Relaxed crystal structures

CsGa2SbTe2 (P-4m2), relaxed in r2SCAN+rVV10:
{"group": "P-4m2", "cell": {"a": 4.308, "c": 10.862}, "sites": [["Sb", "1a", 0, 0, 0], ["Ga", "2g", 0, 0.5, 0.1395], ["Te", "2f", 0.5, 0.5, 0.2837], ["Cs", "1d", 0, 0, 0.5]]}

LiGaTe2 (P-3m1), relaxed in r2SCAN+rVV10:
{"group": "P-3m1", "cell": {"a": 4.309, "c": 14.416}, "sites": [["Te", "2d", "1/3", "2/3", 0.1258], ["Li", "2d", "1/3", "2/3", 0.9251], ["Ga", "2d", "1/3", "2/3", 0.3004], ["Te", "2d", "1/3", "2/3", 0.6197]]}

MgGa2Te2 (I41/amd), relaxed in r2SCAN+rVV10:
{"group": "I4_1/amd", "origin": 1, "cell": {"a": 4.471, "c": 30.202}, "sites": [["Mg", "4a", 0, 0, 0], ["Te", "8e", 0, 0, 0.1956], ["Ga", "8e", 0, 0, 0.3905]]}

Mg3Ga2Te4 (I41/amd), relaxed in r2SCAN+rVV10:
{"group": "I4_1/amd", "origin": 1, "cell": {"a": 4.502, "c": 56.061}, "sites": [["Mg", "4a", 0, 0, 0], ["Ga", "8e", 0, 0, 0.1168], ["Te", "8e", 0, 0, 0.2208], ["Te", "8e", 0, 0, 0.3374], ["Mg", "8e", 0, 0, 0.4417]]}

Mg3GaAlTe4 (I-4m2), relaxed in r2SCAN+rVV10:
{"group": "I-4m2", "cell": {"a": 4.526, "c": 55.871}, "sites": [["Mg", "2a", 0, 0, 0], ["Te", "4f", 0, 0.5, 0.0291], ["Mg", "4e", 0, 0, 0.5581], ["Te", "4f", 0, 0.5, 0.913], ["Ga", "4e", 0, 0, 0.1164], ["Al", "4f", 0, 0.5, 0.1337], ["Te", "4e", 0, 0, 0.6629], ["Mg", "4f", 0, 0.5, 0.8081], ["Te", "4e", 0, 0, 0.2209], ["Mg", "2c", 0, 0.5, 0.25]]}

Mg3InGaTe4 (I-4m2), relaxed in r2SCAN+rVV10:
{"group": "I-4m2", "cell": {"a": 4.623, "c": 55.797}, "sites": [["Mg", "2a", 0, 0, 0], ["Te", "4f", 0, 0.5, 0.0283], ["Mg", "4e", 0, 0, 0.5564], ["Te", "4f", 0, 0.5, 0.9154], ["Ga", "4e", 0, 0, 0.1133], ["In", "4f", 0, 0.5, 0.1331], ["Te", "4e", 0, 0, 0.6655], ["Mg", "4f", 0, 0.5, 0.8065], ["Te", "4e", 0, 0, 0.2217], ["Mg", "2c", 0, 0.5, 0.25]]}

LiMgGa2AlTe4 (P21/c), relaxed in r2SCAN+rVV10:
{"group": "P2_1/c", "cell": {"a": 6.215, "b": 6.214, "c": 28.02, "beta": 96.38}, "sites": [["Al", "4e", 0.2498, 0.1261, 0.25], ["Te", "4e", 0.9716, 0.8774, 0.1957], ["Te", "4e", 0.4741, 0.3749, 0.1958], ["Li", "4e", 0.6915, 0.1252, 0.1357], ["Mg", "4e", 0.1904, 0.6264, 0.1304], ["Te", "4e", 0.4236, 0.8847, 0.0779], ["Te", "4e", 0.9048, 0.3655, 0.0785], ["Ga", "4e", 0.1329, 0.1263, 0.0183], ["Ga", "4e", 0.6354, 0.6238, 0.0183]]}

LiMgGa2AlTe4 (P21/c), relaxed in r2SCAN+rVV10:
{"group": "P2_1/c", "cell": {"a": 6.309, "b": 6.309, "c": 27.151, "beta": 96.81}, "sites": [["Mg", "4e", 0.251, 0.1214, 0.25], ["Te", "4e", 0.9779, 0.8623, 0.189], ["Te", "4e", 0.4592, 0.3809, 0.1887], ["Li", "4e", 0.6983, 0.1283, 0.1351], ["Al", "4e", 0.1901, 0.6222, 0.133], ["Te", "4e", 0.4123, 0.871, 0.0809], ["Te", "4e", 0.9196, 0.3802, 0.0773], ["Ga", "4e", 0.1399, 0.1189, 0.0174], ["Ga", "4e", 0.6278, 0.631, 0.0175]]}

LiGa2AlTe3 (P2/c), relaxed in r2SCAN+rVV10:
{"group": "P2/c", "cell": {"a": 6.214, "b": 6.315, "c": 20.745, "beta": 98.85}, "sites": [["Te", "2e", 0, 0.8588, 0.25], ["Te", "2f", 0.5, 0.3823, 0.25], ["Li", "4g", 0.7211, 0.1282, 0.1777], ["Al", "4g", 0.2135, 0.622, 0.177], ["Te", "4g", 0.4234, 0.874, 0.1074], ["Te", "4g", 0.9363, 0.3776, 0.1024], ["Ga", "4g", 0.1435, 0.1185, 0.0227], ["Ga", "4g", 0.6305, 0.6312, 0.0241]]}

Li2Mg2InGa3Al2Te8 (P21), relaxed in r2SCAN+rVV10:
{"group": "P2_1", "cell": {"a": 6.388, "b": 6.429, "c": 27.007, "beta": 96.99}, "sites": [["Mg", "2a", 0.2524, 0.1216, 0.5021], ["Te", "2a", 0.9846, 0.8652, 0.4401], ["Te", "2a", 0.4538, 0.3776, 0.4396], ["Li", "2a", 0.6997, 0.1288, 0.3868], ["Al", "2a", 0.1904, 0.6221, 0.3847], ["Te", "2a", 0.4252, 0.8568, 0.334], ["Te", "2a", 0.9093, 0.3948, 0.3297], ["In", "2a", 0.1407, 0.1191, 0.2675], ["Ga", "2a", 0.6262, 0.6329, 0.2671], ["Ga", "2a", 0.8482, 0.8743, 0.2295], ["Ga", "2a", 0.381, 0.3773, 0.2295], ["Te", "2a", 0.5867, 0.1321, 0.1663], ["Te", "2a", 0.0766, 0.6191, 0.1706], ["Li", "2a", 0.299, 0.8724, 0.1133], ["Al", "2a", 0.8114, 0.3767, 0.1151], ["Te", "2a", 0.0206, 0.1386, 0.0595], ["Te", "2a", 0.5414, 0.6174, 0.0608], ["Mg", "2a", 0.7471, 0.878, 0.0002]]}

Li2Mg4InGa3Al2Te10 (P2), relaxed in r2SCAN+rVV10:
{"group": "P2", "cell": {"a": 6.385, "b": 6.431, "c": 33.442, "beta": 95.63}, "sites": [["Te", "1b", 0, 0.378, 0.5], ["Te", "1d", 0.5, 0.8857, 0.5], ["Mg", "2e", 0.2251, 0.1315, 0.4512], ["Mg", "2e", 0.7245, 0.6319, 0.4515], ["Te", "2e", 0.958, 0.8754, 0.4026], ["Te", "2e", 0.4412, 0.3881, 0.4025], ["Li", "2e", 0.6852, 0.1399, 0.3589], ["Al", "2e", 0.1771, 0.6321, 0.3591], ["Te", "2e", 0.4148, 0.8669, 0.3177], ["Te", "2e", 0.9032, 0.406, 0.314], ["In", "2e", 0.1393, 0.1293, 0.2639], ["Ga", "2e", 0.6237, 0.6442, 0.2638], ["Ga", "2e", 0.8494, 0.8857, 0.2334], ["Ga", "2e", 0.3835, 0.3877, 0.2333], ["Te", "2e", 0.5959, 0.1437, 0.1824], ["Te", "2e", 0.0823, 0.629, 0.1861], ["Li", "2e", 0.3133, 0.8824, 0.141], ["Al", "2e", 0.8242, 0.3876, 0.1407], ["Te", "2e", 0.0451, 0.1482, 0.097], ["Te", "2e", 0.5559, 0.6294, 0.0977], ["Mg", "2e", 0.7748, 0.8887, 0.0497], ["Mg", "2e", 0.2756, 0.3894, 0.0476], ["Te", "1a", 0, 0.6461, 0], ["Te", "1c", 0.5, 0.1317, 0]]}

LiMg2Ga2AlTe5 (Cmcm), relaxed in r2SCAN+rVV10:
{"group": "Cmcm", "cell": {"a": 8.699, "b": 9.005, "c": 34.53}, "sites": [["Ga", "8f", 0, 0.8757, 0.014], ["Ga", "8f", 0, 0.3744, 0.013], ["Te", "16h", 0.2526, 0.8757, 0.0631], ["Mg", "16h", 0.2542, 0.1258, 0.1103], ["Te", "8f", 0, 0.1198, 0.1581], ["Te", "8f", 0, 0.6273, 0.1617], ["Al", "8f", 0, 0.8782, 0.2011], ["Li", "8f", 0, 0.3644, 0.205], ["Te", "8g", 0.2276, 0.9077, 0.25]]}

LiMg6Ga2AlTe9 (Cm), relaxed in r2SCAN+rVV10:
{"group": "Cm", "cell": {"a": 9.044, "b": 8.879, "c": 30.288, "beta": 94.28}, "sites": [["Ga", "2a", 0.8789, 0, 0.0152], ["Ga", "2a", 0.3788, 0, 0.0152], ["Te", "4b", 0.8927, 0.2502, 0.0708], ["Mg", "4b", 0.1562, 0.2504, 0.1245], ["Te", "2a", 0.1684, 0, 0.1794], ["Te", "2a", 0.6713, 0, 0.1797], ["Mg", "2a", 0.9341, 0, 0.2342], ["Mg", "2a", 0.4325, 0, 0.2326], ["Te", "4b", 0.9472, 0.2526, 0.2885], ["Mg", "4b", 0.2107, 0.2521, 0.3422], ["Te", "2a", 0.2191, 0, 0.3964], ["Te", "2a", 0.7277, 0, 0.3987], ["Al", "2a", 0.9878, 0, 0.4446], ["Li", "2a", 0.481, 0, 0.4485], ["Te", "4b", 0.0194, 0.2254, 0.5], ["Al", "2a", 0.0155, 0, 0.5555], ["Li", "2a", 0.5069, 0, 0.5515], ["Te", "2a", 0.271, 0, 0.6036], ["Te", "2a", 0.7785, 0, 0.6013], ["Mg", "4b", 0.2897, 0.2521, 0.6579], ["Te", "4b", 0.0531, 0.2526, 0.7116], ["Mg", "2a", 0.0671, 0, 0.7658], ["Mg", "2a", 0.5664, 0, 0.7675], ["Te", "2a", 0.3288, 0, 0.8206], ["Te", "2a", 0.8316, 0, 0.8203], ["Mg", "4b", 0.344, 0.2503, 0.8755], ["Te", "4b", 0.1074, 0.2502, 0.9292], ["Ga", "2a", 0.1213, 0, 0.9848], ["Ga", "2a", 0.6212, 0, 0.9848]]}

LiMg6Ga2AlTe9 (P2/c), relaxed in r2SCAN+rVV10:
{"group": "P2/c", "cell": {"a": 6.374, "b": 6.374, "c": 59.314, "beta": 93.15}, "sites": [["Ga", "4g", 0.1351, 0.1187, 0.0077], ["Ga", "4g", 0.6226, 0.6311, 0.0077], ["Te", "4g", 0.3876, 0.8691, 0.0364], ["Te", "4g", 0.8998, 0.3821, 0.0347], ["Li", "4g", 0.6594, 0.1288, 0.0601], ["Al", "4g", 0.1527, 0.6221, 0.0601], ["Te", "4g", 0.9224, 0.8649, 0.0847], ["Te", "4g", 0.408, 0.3793, 0.0847], ["Mg", "4g", 0.1798, 0.1216, 0.1123], ["Mg", "4g", 0.6787, 0.6227, 0.1123], ["Te", "4g", 0.94, 0.3688, 0.1397], ["Te", "4g", 0.447, 0.8758, 0.1399], ["Mg", "4g", 0.7082, 0.1226, 0.1679], ["Mg", "4g", 0.207, 0.622, 0.1668], ["Te", "4g", 0.9735, 0.8703, 0.1949], ["Te", "4g", 0.47, 0.3744, 0.1949], ["Mg", "4g", 0.2359, 0.1223, 0.2224], ["Mg", "4g", 0.7359, 0.6224, 0.2225], ["Te", "2e", 0, 0.3717, 0.25], ["Te", "2f", 0.5, 0.873, 0.25]]}

LiMg6Ga2AlTe9 (C222), relaxed in r2SCAN+rVV10:
{"group": "C222", "cell": {"a": 6.433, "b": 57.936, "c": 6.433}, "sites": [["Li", "4g", 0, 0.0527, 0], ["Mg", "4g", 0, 0.1668, 0], ["Mg", "4g", 0, 0.2779, 0], ["Mg", "4g", 0, 0.3891, 0], ["Mg", "4h", 0, 0.1109, 0.5], ["Mg", "4h", 0, 0.2222, 0.5], ["Mg", "4h", 0, 0.3338, 0.5], ["Ga", "8l", 0.2442, 0.4798, 0.2557], ["Al", "4h", 0, 0.4399, 0.5], ["Te", "4k", 0.25, 0.25, 0.7504], ["Te", "8l", 0.2207, 0.4693, 0.7207], ["Te", "8l", 0.2481, 0.1387, 0.7519], ["Te", "8l", 0.2495, 0.083, 0.2495], ["Te", "8l", 0.2491, 0.3057, 0.2511]]}
